Relaxed structures from a DFT study of Si on Y's site in Y2O3 (Ia-3)

They can include metastable forms, forms that only their symmetry keeps from distorting, and reference structures, such as a clean host or a free molecule. Many lattices were held, and may come from another functional. Learned potentials proposed many of the starting structures, and made any amorphous part.

A supercell with the defect (48 O, 1 Si and 31 Y atoms, charge -1), relaxed in HSE06:
80
Lattice="0 10.6089 0 0 0 -10.6089 -10.6089 0 0" pbc="T T T"
Y -2.644 2.328 -10.587
Y -7.962 8.317 -10.587
Y -5.279 0.024 -10.536
O -3.845 3.943 -9.574
O -9.121 6.682 -9.63
O -1.535 9.237 -9.596
O -6.822 1.35 -9.509
O -4.264 6.817 -9.257
O -1.045 1.471 -9.223
O -9.591 3.799 -9.237
O -6.71 4.21 -9.19
O -1.423 6.327 -9.182
O -3.924 1.088 -9.07
O -6.358 9.117 -9.14
O -9.237 9.566 -9.122
Y -5.346 2.671 -8.29
Y -0.026 7.908 -8.33
Y -3.009 5.3 -7.97
Y -8.34 5.333 -7.927
Y -7.619 10.575 -7.927
Y -2.324 10.594 -7.947
Y -10.607 2.646 -7.606
Y -5.32 7.885 -7.599
O -6.498 6.133 -7.085
O -9.829 6.583 -6.873
O -9.215 1.021 -6.79
O -1.426 4.195 -6.824
O -3.97 9.571 -6.756
O -4.301 3.807 -6.681
O -1.057 9.114 -6.715
O -6.358 1.407 -6.639
O -1.468 1.334 -6.326
O -9.113 3.871 -6.34
O -3.797 6.681 -6.344
O -6.892 9.032 -6.187
Y -5.389 5.325 -5.406
Y -10.586 10.561 -5.354
Y -7.947 2.306 -5.286
Y -2.665 2.993 -5.313
Y -10.586 5.311 -5.316
Y -2.624 8.295 -5.314
Y -5.296 10.598 -5.16
Si -7.292 8.583 -4.603
O -8.93 8.982 -4.395
O -6.813 4.001 -4.268
O -1.529 6.675 -4.274
O -3.797 1.373 -4.21
O -6.68 7.047 -4.194
O -9.534 1.384 -3.932
O -1.087 3.744 -3.932
O -3.947 4.298 -3.859
O -4.119 9.105 -3.889
O -1.283 9.566 -3.82
O -6.661 1.209 -3.741
O -9.48 6.107 -3.591
Y -5.283 2.732 -2.964
Y -10.58 7.867 -3.009
Y -7.705 5.336 -2.695
Y -2.322 5.309 -2.686
Y -2.942 0.01 -2.634
Y -8.189 10.586 -2.644
Y -10.598 2.629 -2.328
Y -5.372 8.111 -2.332
O -3.976 6.377 -1.551
O -1.361 1.053 -1.475
O -9.221 4.199 -1.472
O -6.365 3.854 -1.391
O -1.075 6.803 -1.393
O -9.526 9.103 -1.423
O -4.239 1.515 -1.343
O -6.67 9.645 -1.32
O -1.496 3.92 -1.063
O -6.82 6.743 -1.142
O -3.846 9.259 -1.051
O -9.103 1.347 -1.048
Y -7.967 2.992 0
Y -5.351 5.334 -0.019
Y -0.003 5.292 -0.024
Y -2.681 7.605 -0.038
Y -10.599 10.598 -0.012

A supercell with the defect (48 O, 1 Si and 31 Y atoms, charge -1), relaxed in PBEsol:
80
Lattice="0 10.6089 0 0 0 -10.6089 -10.6089 0 0" pbc="T T T"
Y -2.643 2.324 -10.588
Y -7.967 2.993 -10.607
Y -7.96 8.319 -10.59
Y -5.278 0.024 -10.539
O -3.846 3.941 -9.574
O -9.124 6.684 -9.629
O -1.53 9.235 -9.597
O -6.817 1.35 -9.509
O -4.263 6.808 -9.254
O -1.044 1.468 -9.221
O -9.591 3.805 -9.234
O -6.711 4.208 -9.185
O -1.422 6.326 -9.181
O -3.921 1.091 -9.077
O -6.355 9.12 -9.149
O -9.234 9.565 -9.125
Y -5.344 2.671 -8.292
Y -0.026 7.908 -8.335
Y -3.011 5.299 -7.968
Y -8.346 5.333 -7.925
Y -7.615 10.575 -7.929
Y -2.32 10.594 -7.949
Y 0.001 2.646 -7.601
Y -5.318 7.887 -7.601
O -6.504 6.142 -7.078
O -9.836 6.579 -6.872
O -9.213 1.023 -6.788
O -1.427 4.191 -6.817
O -3.969 9.572 -6.759
O -4.302 3.814 -6.682
O -1.057 9.119 -6.718
O -6.357 1.412 -6.642
O -1.467 1.333 -6.324
O -9.119 3.873 -6.338
O -3.799 6.684 -6.344
O -6.89 9.038 -6.202
Y -5.388 5.327 -5.404
Y -10.586 10.563 -5.353
Y -7.947 2.304 -5.288
Y -2.668 2.995 -5.311
Y -10.588 5.308 -5.312
Y -2.623 8.3 -5.315
Y -5.293 10.6 -5.166
Si -7.282 8.586 -4.597
O -8.937 8.993 -4.386
O -6.808 3.996 -4.266
O -1.526 6.677 -4.271
O -3.802 1.377 -4.206
O -6.674 7.03 -4.183
O -9.533 1.391 -3.931
O -1.094 3.75 -3.928
O -3.948 4.298 -3.859
O -4.119 9.111 -3.891
O -1.283 9.567 -3.822
O -6.662 1.2 -3.749
O -9.475 6.113 -3.594
Y -5.285 2.729 -2.968
Y -10.581 7.868 -3.008
Y -7.697 5.335 -2.694
Y -2.321 5.308 -2.684
Y -2.945 0.011 -2.633
Y -8.199 10.589 -2.644
Y -10.599 2.631 -2.325
Y -5.367 8.107 -2.328
O -1.361 1.055 -1.472
O -9.219 4.198 -1.471
O -3.975 6.378 -1.544
O -6.37 3.85 -1.389
O -1.077 6.798 -1.393
O -9.525 9.108 -1.422
O -4.237 1.509 -1.346
O -6.67 9.643 -1.329
O -1.491 3.918 -1.065
O -6.814 6.741 -1.142
O -3.846 9.257 -1.052
O -9.106 1.348 -1.048
Y -5.351 5.331 -0.018
Y -0.003 5.292 -0.024
Y -2.681 7.6 -0.036
Y -10.599 10.598 -0.011

A supercell with the defect (48 O, 1 Si and 31 Y atoms, charge -1), relaxed in RPBE:
80
Lattice="0 10.6089 0 0 0 -10.6089 -10.6089 0 0" pbc="T T T"
Y -2.642 2.332 -10.585
Y -7.968 2.984 -10.604
Y -7.958 8.313 -10.59
Y -5.275 0.023 -10.538
O -3.837 3.948 -9.581
O -9.108 6.676 -9.632
O -1.543 9.239 -9.603
O -6.83 1.343 -9.512
O -4.268 6.823 -9.26
O -1.036 1.478 -9.224
O -9.599 3.793 -9.237
O -6.712 4.214 -9.172
O -1.413 6.32 -9.162
O -6.348 9.106 -9.157
O -3.926 1.088 -9.061
O -9.239 9.569 -9.112
Y -5.348 2.67 -8.282
Y -0.017 7.909 -8.321
Y -3.006 5.299 -7.966
Y -8.333 5.34 -7.918
Y -7.619 10.568 -7.927
Y -2.327 10.594 -7.948
Y -10.605 2.645 -7.606
Y -5.318 7.889 -7.604
O -6.498 6.14 -7.078
O -9.215 1.017 -6.8
O -1.419 4.202 -6.83
O -9.793 6.625 -6.835
O -3.98 9.581 -6.771
O -4.308 3.8 -6.673
O -1.052 9.106 -6.715
O -6.349 1.418 -6.635
O -1.479 1.328 -6.316
O -9.104 3.881 -6.333
O -3.786 6.68 -6.336
O -6.916 9.026 -6.218
Y -5.388 5.332 -5.394
Y -10.583 10.556 -5.354
Y -7.944 2.31 -5.286
Y -2.666 2.988 -5.313
Y -10.58 5.317 -5.315
Y -2.622 8.293 -5.318
Y -5.299 10.596 -5.165
Si -7.295 8.584 -4.61
O -8.951 8.978 -4.41
O -6.819 3.999 -4.272
O -1.535 6.673 -4.281
O -3.791 1.368 -4.215
O -6.679 7.031 -4.194
O -9.539 1.398 -3.936
O -1.083 3.738 -3.936
O -4.125 9.089 -3.896
O -3.951 4.307 -3.847
O -1.278 9.576 -3.808
O -6.66 1.197 -3.732
O -9.476 6.107 -3.587
Y -5.279 2.728 -2.958
Y -10.581 7.87 -3.006
Y -7.701 5.332 -2.694
Y -2.326 5.309 -2.684
Y -2.938 0.006 -2.634
Y -8.197 10.583 -2.65
Y -10.597 2.629 -2.334
Y -5.374 8.099 -2.341
O -3.987 6.372 -1.564
O -1.357 1.048 -1.483
O -9.221 4.197 -1.479
O -6.362 3.838 -1.382
O -1.072 6.812 -1.387
O -9.532 9.093 -1.42
O -4.242 1.521 -1.34
O -6.666 9.651 -1.339
O -1.505 3.924 -1.06
O -6.828 6.736 -1.139
O -9.092 1.338 -1.043
O -3.837 9.257 -1.049
Y -5.353 5.333 -0.016
Y -0.001 5.291 -0.023
Y -2.681 7.607 -0.036
Y -10.599 10.595 -0.012

A supercell with the defect (48 O, 1 Si and 31 Y atoms, charge -1), relaxed in r2SCAN:
80
Lattice="0 10.6089 0 0 0 -10.6089 -10.6089 0 0" pbc="T T T"
Y -2.642 2.329 -10.586
Y -7.968 2.985 -10.606
Y -7.958 8.315 -10.589
Y -5.277 0.023 -10.538
O -3.846 3.941 -9.576
O -9.119 6.681 -9.633
O -1.535 9.235 -9.599
O -6.822 1.349 -9.509
O -4.266 6.813 -9.255
O -1.04 1.469 -9.22
O -9.596 3.799 -9.235
O -6.715 4.214 -9.179
O -1.42 6.322 -9.174
O -3.922 1.088 -9.069
O -6.351 9.117 -9.15
O -9.234 9.566 -9.121
Y -5.347 2.67 -8.284
Y -0.022 7.91 -8.328
Y -3.008 5.3 -7.967
Y -8.337 5.335 -7.925
Y -7.619 10.569 -7.925
Y -2.325 10.596 -7.947
Y -10.606 2.644 -7.605
Y -5.32 7.89 -7.602
O -6.501 6.141 -7.078
O -9.814 6.602 -6.856
O -9.21 1.019 -6.788
O -1.422 4.2 -6.821
O -3.974 9.577 -6.76
O -4.305 3.81 -6.679
O -1.054 9.116 -6.719
O -6.353 1.412 -6.637
O -1.469 1.334 -6.32
O -9.111 3.875 -6.338
O -3.796 6.685 -6.34
O -6.901 9.028 -6.199
Y -5.389 5.333 -5.395
Y -10.579 10.557 -5.352
Y -7.944 2.311 -5.285
Y -2.667 2.991 -5.314
Y -10.585 5.311 -5.314
Y -2.621 8.294 -5.317
Y -5.299 10.597 -5.164
Si -7.296 8.576 -4.609
O -8.938 8.979 -4.402
O -6.81 3.997 -4.265
O -1.527 6.677 -4.276
O -3.8 1.376 -4.212
O -6.686 7.035 -4.196
O -9.535 1.393 -3.932
O -1.087 3.746 -3.932
O -3.948 4.308 -3.858
O -4.119 9.099 -3.892
O -1.28 9.572 -3.817
O -6.663 1.202 -3.74
O -9.475 6.109 -3.589
Y -5.28 2.729 -2.962
Y -10.579 7.871 -3.009
Y -7.7 5.334 -2.693
Y -2.323 5.31 -2.685
Y -2.94 0.008 -2.635
Y -8.194 10.586 -2.647
Y -10.597 2.63 -2.331
Y -5.372 8.102 -2.338
O -3.981 6.375 -1.555
O -1.362 1.051 -1.474
O -9.218 4.199 -1.472
O -6.366 3.847 -1.386
O -1.076 6.804 -1.392
O -9.527 9.102 -1.425
O -4.239 1.511 -1.345
O -6.67 9.648 -1.328
O -1.496 3.919 -1.064
O -6.817 6.741 -1.142
O -3.845 9.255 -1.053
O -9.103 1.345 -1.048
Y -5.352 5.333 -0.016
Y -0.002 5.292 -0.025
Y -2.682 7.605 -0.037
Y -10.6 10.595 -0.013
